Relaxed surfaces of Ba6Ru3O14 (P3)

Miller indices refer to the conventional cell with roughly a = 9.6 Å, c = 5.4 Å. A slab's termination, or an adsorbate's site, needn't be the most stable one. Unless it was free, the lattice is the bulk crystal's, which may come from another functional.

A (01-11) slab (12 Ba, 28 O and 6 Ru atoms, net moment 0.1 μB), relaxed in RPBE with the first 16 atoms held:
46
Lattice="9.5789 0 0 -4.8113 10.1507 0 0 0 25.3313" pbc="T T F"
O 0.321 0.801 10.933
Ba 5.526 3.141 10.899
Ru 0.019 2.565 11.265
O 5.137 0.796 11.761
O 4.33 7.515 11.783
Ba 2.616 9.749 12.075
O 8.034 2.592 12.19
O 1.286 3.025 12.487
Ba 2.794 0.431 12.674
Ba 2.306 5.697 12.657
O -0.324 6.275 12.782
Ba -2.992 6.735 13.417
O 4.759 4.385 13.508
O 1.599 8.032 13.999
O -1.213 8.511 14.356
O 0.07 0.256 14.558
Ba 2.109 9.132 8.004
O -0.418 9.298 8.196
Ba -2.906 10.069 8.747
O 4.687 7.963 8.804
O 6.387 0.966 9.316
O 3.608 1.506 9.677
Ru 4.79 0.024 9.949
O -0.054 3.736 9.941
O 3.66 5.287 10.127
Ru 4.725 6.738 10.141
Ba -0.639 6.792 10.215
O 1.284 8.518 10.247
O 6.38 5.993 10.572
O -1.64 9.077 10.656
Ba -0.524 3.518 14.624
Ru 0.026 6.986 14.598
O 3.859 1.907 14.884
O 1.253 5.424 14.973
Ru 4.858 3.41 15.077
O 6.499 2.633 15.286
O -1.511 5.825 15.281
Ba 0.815 10.033 15.61
O 5.161 7.665 15.719
Ru 4.87 9.501 16.095
O 4.416 4.426 16.467
O 0.314 7.672 16.537
Ba 2.75 6.675 16.56
O 3.178 9.34 16.815
Ba -2.102 7.399 17.101
O -3.4 9.747 17.292
